Relaxed structures: amorphous Ta45Si35La20 oxynitride with 16% N

A learned potential made each cell by melting and quenching, and set its density. DFT then relaxed only the atoms.

A cell of the glass (La6N8O45Si9Ta12), relaxed in r2SCAN:
80
Lattice="10.5073 0 0 0 10.5073 0 0 0 10.5073" pbc="T T T"
Si 5.725 3.004 0.044
O 4.096 3.018 0.074
Ta 10.192 2.083 0.218
O 7.911 6.555 0.271
Ta 2.751 1.585 0.569
O 3.371 6.852 0.8
O 1.061 0.714 1.014
N 9.498 4.026 0.994
O 10.005 8.253 0.951
N 6.461 2.597 1.499
O 1.279 5.7 1.676
O 9.291 1.436 1.811
O 5.688 8.463 1.939
Si 10.424 4.861 2.144
Si 2.709 6.4 2.188
O 3.381 1.515 2.281
O 7.436 10.312 2.479
Ta 7.566 1.728 2.648
La 10.119 9.782 2.554
O 3.814 5.405 2.896
O 0.662 3.674 2.978
O 9.394 5.791 3.001
O 6.592 5.715 3.123
Si 6.676 8.971 3.097
O 8.016 7.967 3.175
O 2.284 7.54 3.281
Si 8.013 6.391 3.667
Si 5.141 5.423 3.836
O 8.825 2.645 4.002
O 6.526 1.556 4.348
O 1.114 1.173 4.46
La 3.949 2.091 4.579
N 5.99 9.131 4.635
Ta 0.23 2.971 4.664
O 5.183 4.037 4.669
O 9.064 0.115 4.777
Si 1.918 7.73 4.888
O 0.669 8.856 4.874
O 4.95 6.495 5.055
O 8.041 6.339 5.27
O 2.026 3.619 5.476
O 9.99 4.446 5.537
Ta 7.979 1.517 5.614
N 1.397 6.39 5.719
O 3.149 8.446 5.68
Ta 0.3 0.114 5.965
Ta 5.086 8.25 5.963
N 9.998 1.919 6.439
O 7.702 3.244 6.524
Si 1.967 4.979 6.464
La 9.753 7.058 6.736
O 4.897 1.915 6.762
La 5.991 5.036 6.86
O 9.666 9.532 7.101
O 1.832 10.503 7.052
N 7.377 0.49 7.156
Ta 9.474 3.709 7.342
O 6.081 7.307 7.296
O 4.525 9.752 7.34
O 3.311 5.148 7.379
O 0.77 4.682 7.643
Ta 5.665 0.724 7.963
O 8.4 5.29 7.974
Ta 2.762 9.325 8.382
O 1.302 8.197 8.546
Ta 8.438 9.998 8.621
O 3.794 7.837 8.915
O 8.803 8.137 9.028
N 9.31 3.115 9.156
O 6.594 9.779 9.302
O 6.007 1.917 9.367
La 2.122 6.055 9.43
N 9.429 0.594 9.69
O 3.176 0.132 9.751
O 10.147 6.075 9.812
O 6.498 4.366 9.953
Ta 8.486 4.715 10.008
O 1.458 2.881 10.41
Si 9.3 7.36 10.367
La 5.69 7.763 10.364

A cell of the glass (La5N9O44Si10Ta12), relaxed in r2SCAN:
80
Lattice="10.4811 0 0 0 10.4811 0 0 0 10.4811" pbc="T T T"
O 8.703 6.183 0.035
O 1.642 1.783 0.061
Ta 7.17 1.591 0.259
O 6.125 5.5 0.287
Si 2.907 5.681 0.307
O 0.22 8.391 0.397
Si 7.181 6.68 0.522
La 9.939 3.983 0.76
N 5.819 2.698 0.876
O 8.812 1.976 0.966
O 3.793 4.518 0.99
Si 3.573 8.734 1.079
O 3.105 7.096 1.228
N 2.281 9.814 1.26
O 6.418 10.177 1.397
Ta 1.775 1.201 1.805
Ta 5.768 4.305 2.105
O 7.253 7.181 2.062
N 7.611 4.581 2.436
Ta 0.607 8.824 2.383
N 0.167 0.357 2.484
O 1.097 3.065 2.495
O 4.503 8.75 2.499
O 9.782 7.461 2.561
Si 5.788 9.702 2.849
O 4.997 5.94 2.924
O 3.234 1.497 3.023
O 10.166 5.02 3.134
Ta 8.483 6.175 3.168
O 2.327 5.227 3.541
Ta 3.387 6.753 3.47
N 1.972 8.092 3.51
O 5.221 3.194 3.599
Si 1.017 4.243 3.605
O 5.438 0.525 3.845
O 6.724 8.96 3.918
Si 9.877 0.369 3.994
O 8.275 0.583 4.035
Si 4.436 1.87 4.021
O 10.225 9.29 4.335
O 8.111 6.524 4.931
O 10.455 1.39 5.085
O 0.969 3.828 5.169
O 3.869 7.121 5.3
Ta 7.123 10.243 5.339
O 3.92 2.036 5.547
La 1.11 8.229 5.981
O 6.692 1.427 6.114
O 5.641 9.345 6.306
N 8.864 3.748 6.44
Ta 0.083 2.739 6.462
O 8.455 9.674 6.566
Ta 4.582 7.949 6.843
Si 3.282 2.341 7.011
O 1.776 1.745 7.076
La 7.857 5.996 7.066
O 1.35 6.297 7.141
Ta 7.539 2.689 7.246
O 6.316 4.088 7.28
O 3.186 3.928 7.462
O 3.027 8.727 7.5
O 0.508 9.867 7.523
O 9.299 1.448 7.559
O 5.724 6.8 7.663
Si 9.464 10.316 7.725
O 9.532 7.384 8.083
O 4.085 1.665 8.242
O 0.462 3.738 8.157
Ta 1.797 5.048 8.379
La 2.468 0.063 9.06
O 7.469 2.744 9.189
O 3.522 5.832 9.247
O 9.042 9.897 9.221
La 5.022 3.891 9.303
O 6.518 0.238 9.45
Ta 9.243 8.046 9.765
N 7.189 8.124 10.092
N 4.443 9.091 10.198
N 1.322 5.295 10.307
Si 6.078 9.407 10.278

A cell of the glass (La6N8O45Si9Ta12), relaxed in r2SCAN:
80
Lattice="10.5073 0 0 0 10.5073 0 0 0 10.5073" pbc="T T T"
O 0.311 1.374 0.06
O 1.955 5.093 0.058
Ta 2.716 7.017 0.31
La 4.869 10.39 0.298
Si 3.338 4.251 0.42
La 6.338 6.604 0.433
O 4.207 8.149 0.565
O 4.221 5.6 0.698
La 9.755 8.424 0.832
La 0.159 3.484 1.094
O 2.777 0.552 1.213
O 9.495 5.826 1.341
O 8.181 2.63 1.438
O 2.928 3.514 1.835
O 6.254 9.915 1.981
O 2.055 7.184 2.07
O 7.634 7.682 2.239
O 6.959 5.086 2.407
O 5.399 2.979 2.509
O 0.771 9.498 2.559
Ta 1.999 0.555 2.832
Ta 7.286 3.169 2.933
Ta 8.616 5.892 2.986
N 0.611 1.884 3.079
Si 3.9 3.12 3.125
Si 6.835 8.899 3.072
O 10.138 7.236 3.468
O 3.399 1.687 3.69
Ta 1.372 7.992 3.718
O 5.508 8.248 3.83
N 8.968 4.17 3.914
O 2.89 9.408 3.881
O 3.847 4.36 4.186
N 7.962 9.461 4.216
O 7.091 1.909 4.34
O 1.337 4.124 4.658
O 2.318 6.603 4.757
O 8.019 6.635 4.779
Ta 0.198 2.516 4.872
Si 2.629 5.002 5.098
Ta 4.413 9.087 5.144
O 9.315 1.259 5.348
O 0.46 8.844 5.316
Ta 9.09 8.249 5.404
O 5.582 10.408 5.474
Ta 7.612 0.473 5.587
O 1.455 1.423 5.85
Ta 8.96 5.232 6.017
O 4.609 7.702 6.417
O 2.906 9.688 6.467
N 9.963 3.684 6.551
N 9.943 6.702 6.586
O 2.994 4.832 6.668
N 8.331 9.185 6.841
Si 2.371 0.624 6.936
O 7.495 5.181 7.174
O 3.638 1.548 7.336
O 7.279 0.904 7.438
O 5.378 3.808 7.493
La 1.06 8.15 7.735
Ta 3.495 3.344 7.922
Si 4.671 7.733 8.045
Si 10.482 3.209 8.071
O 9.901 1.634 8.162
O 1.57 3.169 8.225
Si 6.242 4.98 8.159
O 1.538 0.187 8.303
O 5.491 6.376 8.47
N 5.571 9.045 8.62
Ta 7.412 9.519 8.635
O 3.192 7.469 8.695
Si 0.178 0.617 9.178
La 7.722 2.451 9.315
O 9.876 9.726 9.252
O 9.736 3.83 9.372
O 6.787 4.6 9.636
N 3.912 3.253 9.741
O 7.925 8.063 9.81
O 7.153 0.343 10
O 1.089 7.746 10.109

A cell of the glass (La5N9O44Si10Ta12), relaxed in r2SCAN:
80
Lattice="10.4811 0 0 0 10.4811 0 0 0 10.4811" pbc="T T T"
O 2.56 1.202 0.15
Si 8.665 9.476 0.087
Ta 5.884 7.244 0.366
N 10.298 9.264 0.436
O 4.789 5.749 0.686
La 10.293 1.342 1.039
O 1.353 6.38 1.034
O 5.386 0.927 1.103
O 7.708 10.029 1.261
O 7.737 2.165 1.472
Ta 0.894 8.107 1.568
Ta 3.675 1.602 1.724
N 3.874 3.409 1.697
Si 4.779 4.814 2.044
O 5.87 7.901 2.087
O 9.604 3.954 2.188
O 2.445 8.778 2.336
O 6.351 4.493 2.408
O 1.895 1.598 2.692
La 1.623 4.264 2.778
Ta 7.974 3.561 2.898
O 10.164 7.688 2.953
O 3.936 5.65 3.136
N 10.157 10.444 3.113
La 6.89 0.092 3.291
O 4.569 1.216 3.568
La 4.071 7.852 3.901
Si 9.889 8.968 3.944
O 8.172 1.97 4.068
Ta 0.899 0.82 4.348
O 0.279 2.688 4.285
O 1.365 5.606 4.535
O 8.382 8.852 4.529
N 8.087 4.322 4.797
O 5.831 9.184 4.898
Si 3.82 1.575 4.993
O 3.129 3.076 4.969
O 2.662 0.424 5.077
N 0.649 9.078 5.087
O 6.804 6.644 5.402
Ta 9.277 2.92 5.627
O 5.368 4.52 5.667
Si 6.913 5.068 5.783
O 10.309 1.058 5.989
Si 1.084 5.274 6.047
Ta 7.173 8.419 6.12
O 3.127 8.201 6.256
N 4.736 1.765 6.414
O 0.014 4.142 6.485
Ta 3.974 3.723 6.748
Ta 1.218 8.356 6.703
O 0.504 6.62 6.803
O 2.455 4.944 6.911
O 8.083 9.997 6.937
O 8.599 2.225 7.235
O 7.376 4.707 7.322
O 5.645 8.247 7.348
O 8.199 7.456 7.508
Ta 9.451 0.529 7.779
O 0.226 9.511 7.804
Si 4.251 1.251 7.963
Ta 3.96 8.505 8.098
O 3.481 10.281 8.051
N 3.074 2.462 8.258
O 4.987 4.386 8.276
O 2.353 7.624 8.59
Si 6.543 4.534 8.73
O 5.53 1.057 8.96
O 0.485 1.429 8.959
Si 8.237 6.862 9.001
La 1.225 5.57 9.305
Si 1.89 2.166 9.434
O 9.653 6.277 9.409
N 8.439 0.448 9.58
O 6.963 3.192 9.593
N 6.904 5.961 9.57
O 4.705 8.303 9.9
O 7.81 8.147 10.062
Ta 6.842 1.432 10.321
O 1.293 3.42 10.323

A cell of the glass (La6N8O45Si9Ta12), relaxed in r2SCAN:
80
Lattice="10.5073 0 0 0 10.5073 0 0 0 10.5073" pbc="T T T"
La 8.35 7.198 0.038
La 0.098 10.419 0.04
Ta 0.315 3.526 0.088
O 0.133 7.631 0.169
O 8.512 9.621 0.201
Si 1.443 6.808 0.543
Si 6.988 10.1 0.594
O 9.357 4.557 0.676
O 1.422 5.189 0.774
La 7.49 3.123 0.95
Si 3.312 2.027 1.074
N 1.546 2.174 1.067
O 3.989 3.476 1.126
O 6.377 8.705 1.163
O 7.004 0.979 1.421
O 4.304 6.278 1.386
O 1.877 7.417 2.046
O 7.684 6.675 2.436
O 0.856 9.886 2.451
N 3.352 1.269 2.657
N 9.916 1.927 2.749
La 2.928 4.67 2.774
Si 0.927 8.357 3.031
Ta 1.25 1.358 3.069
La 5.548 7.629 3.097
O 10.003 7.613 3.216
O 8.068 4.147 3.407
O 5.07 4.281 3.534
O 5.275 9.854 3.607
Si 4.581 0.786 3.744
Ta 8.821 6.171 3.829
O 10.31 4.965 3.851
O 5.853 1.815 4.007
O 1.355 2.937 4.178
Ta 9.661 3.102 4.194
O 3.487 6.514 4.409
O 1.571 8.391 4.543
Ta 6.403 3.618 4.577
O 6.828 5.805 4.775
O 0.969 0.543 4.945
O 8.113 2.316 5.046
O 4.036 0.738 5.311
Ta 2.313 6.987 5.721
O 6.521 8.278 5.685
La 6.988 0.14 5.79
N 8.83 6.808 5.77
Si 7.107 6.815 6.062
O 1.669 5.258 6.182
O 9.357 9.433 6.228
O 10.21 2.985 6.293
N 5.79 3.581 6.397
Ta 0.729 10.094 6.481
Si 3.509 0.819 6.82
Si 9.519 7.896 6.89
O 2.716 2.241 6.993
Ta 1.371 3.558 6.963
O 0.699 7.991 6.959
O 3.396 7.361 7.125
N 2.593 9.942 7.206
O 6.558 6.113 7.411
O 7.951 1.107 7.634
O 0.157 0.774 7.816
O 4.84 0.844 7.776
Ta 6.163 4.312 8.047
Ta 9.207 2.328 8.106
O 8.09 3.868 8.207
O 8.859 7.743 8.314
N 0.752 3.746 8.695
Ta 3.101 8.563 8.725
O 4.392 4.924 8.798
Si 5.264 1.235 9.329
O 5.997 2.687 9.362
O 4.803 8.062 9.357
O 6.202 10.499 9.71
O 2.547 6.943 9.795
O 2.178 9.567 9.912
N 9.483 2.139 10.029
Ta 4.74 6.249 10.098
O 6.49 5.596 10.184
O 3.945 1.232 10.29

A cell of the glass (La5N9O44Si10Ta12), relaxed in r2SCAN:
80
Lattice="10.4811 0 0 0 10.4811 0 0 0 10.4811" pbc="T T T"
O 3.898 0.282 0.083
O 1.576 9.749 0.156
O 8.363 3.037 0.382
Ta 7.652 7.283 0.397
O 3.221 2.76 0.513
O 1.423 4.524 0.517
La 4.035 5.341 0.533
O 8.812 5.72 0.715
Ta 3.161 8.941 0.75
N 0.838 1.604 0.891
O 2.582 7.238 1.333
O 9.959 8.382 1.272
O 6.044 3.962 1.397
Ta 10.353 10.217 1.42
O 6.656 0.614 1.525
Ta 7.932 4.222 1.664
O 7.42 8.712 1.675
La 0.422 6.421 1.913
La 4.854 1.962 2.106
Ta 1.384 3.033 2.075
O 4.088 9.495 2.312
N 10.246 4.217 2.444
O 7.231 6.311 2.416
O 9.009 0.263 2.627
O 2.882 4.384 2.646
O 1.208 10.036 2.816
O 4.729 5.993 2.982
O 2.619 1.808 3.107
Ta 7.366 9.822 3.162
N 8.051 3.434 3.65
Si 6.128 6.705 3.575
O 0.337 2.268 3.835
Si 3.983 4.755 3.81
O 5.806 0.341 3.931
Si 9.763 3.532 3.906
N 5.897 8.36 3.859
Si 4.678 9.532 3.854
N 5.011 3.441 4.21
Ta 1.8 0.531 4.41
O 8.513 9.068 4.514
N 3.432 10.138 4.819
N 6.48 5.849 5.009
O 10.394 7.241 4.952
Ta 6.693 3.754 5.053
O 3.284 5.412 5.084
O 10.091 4.516 5.181
O 0.466 9.91 5.322
Si 9.834 8.768 5.409
Si 10.465 5.897 5.952
O 2.009 1.731 6.077
O 6.753 2.226 6.131
La 4.647 1.334 6.445
O 1.381 5.809 6.701
Si 6.3 6.05 6.673
Ta 3.272 5.297 7.017
O 9.254 6.105 7.006
O 9.381 8.683 6.979
O 3.964 3.629 7.1
O 6.908 4.593 7.072
O 10.121 1.871 7.409
N 4.795 6.483 7.39
O 7.095 7.361 7.387
Si 1.203 1.713 7.5
O 4.995 9.66 7.495
Si 8.73 7.433 7.755
O 1.954 0.52 8.34
La 8.469 3.133 8.38
Ta 5.411 8.229 8.476
O 1.747 2.815 8.769
O 10.278 4.5 8.871
O 2.572 5.256 8.928
O 6.784 1.433 9.028
O 8.874 7.406 9.329
Si 1.268 4.339 9.372
N 6.784 8.936 9.643
O 3.987 8.07 9.769
Ta 2.313 1.254 10.125
Ta 7.316 0.211 10.257
O 9.166 0.171 10.329
O 6.146 6.435 10.264
